Relaxed crystal structures

ThAl4 (Imma), relaxed in r2SCAN:
{"group": "Imma", "cell": {"a": 4.466, "b": 6.587, "c": 13.781}, "sites": [["Th", "4e", 0, 0.25, 0.3816], ["Al", "4a", 0, 0, 0], ["Al", "4e", 0, 0.25, 0.6132], ["Al", "8h", 0, 0.0487, 0.8024]]}

LaAl4 (Imma), relaxed in r2SCAN:
{"group": "Imma", "cell": {"a": 4.484, "b": 6.694, "c": 13.906}, "sites": [["La", "4e", 0, 0.25, 0.3831], ["Al", "4a", 0, 0, 0], ["Al", "4e", 0, 0.25, 0.615], ["Al", "8h", 0, 0.0516, 0.8027]]}

CaAl4 (Imma), relaxed in r2SCAN:
{"group": "Imma", "cell": {"a": 4.395, "b": 6.565, "c": 13.705}, "sites": [["Ca", "4e", 0, 0.25, 0.3808], ["Al", "4a", 0, 0, 0], ["Al", "4e", 0, 0.25, 0.6116], ["Al", "8h", 0, 0.0454, 0.8035]]}

ZrAl4 (Imma), relaxed in r2SCAN:
{"group": "Imma", "cell": {"a": 4.372, "b": 5.751, "c": 13.538}, "sites": [["Zr", "4e", 0, 0.25, 0.3995], ["Al", "4a", 0, 0, 0], ["Al", "4e", 0, 0.25, 0.615], ["Al", "8h", 0, 0.0112, 0.8008]]}

CmAl4 (Imma), relaxed in r2SCAN:
{"group": "Imma", "cell": {"a": 4.385, "b": 6.321, "c": 13.734}, "sites": [["Cm", "4e", 0, 0.25, 0.3867], ["Al", "4a", 0, 0, 0], ["Al", "4e", 0, 0.25, 0.6134], ["Al", "8h", 0, 0.0374, 0.8023]]}

PaAl4 (Imma), relaxed in BEEF-vdW:
{"group": "Imma", "cell": {"a": 4.389, "b": 6.361, "c": 13.729}, "sites": [["Pa", "4e", 0, 0.25, 0.3837], ["Al", "4a", 0, 0, 0], ["Al", "4e", 0, 0.25, 0.6101], ["Al", "8h", 0, 0.0357, 0.8019]]}

PaAl4 (Cmcm), relaxed in r2SCAN:
{"group": "Cmcm", "cell": {"a": 4.409, "b": 14.361, "c": 6.045}, "sites": [["Pa", "4c", 0, 0.5987, 0.25], ["Al", "4a", 0, 0, 0], ["Al", "4c", 0, 0.3849, 0.25], ["Al", "8f", 0, 0.2004, 0.5118]]}

PaAl4 (Cmmm), relaxed in r2SCAN:
{"group": "Cmmm", "cell": {"a": 4.267, "b": 20.641, "c": 4.306}, "sites": [["Pa", "4i", 0, 0.1026, 0], ["Al", "4j", 0, 0.3968, 0.5], ["Al", "2b", 0.5, 0, 0], ["Al", "2d", 0, 0, 0.5], ["Al", "4j", 0, 0.2042, 0.5], ["Al", "4i", 0, 0.2903, 0]]}
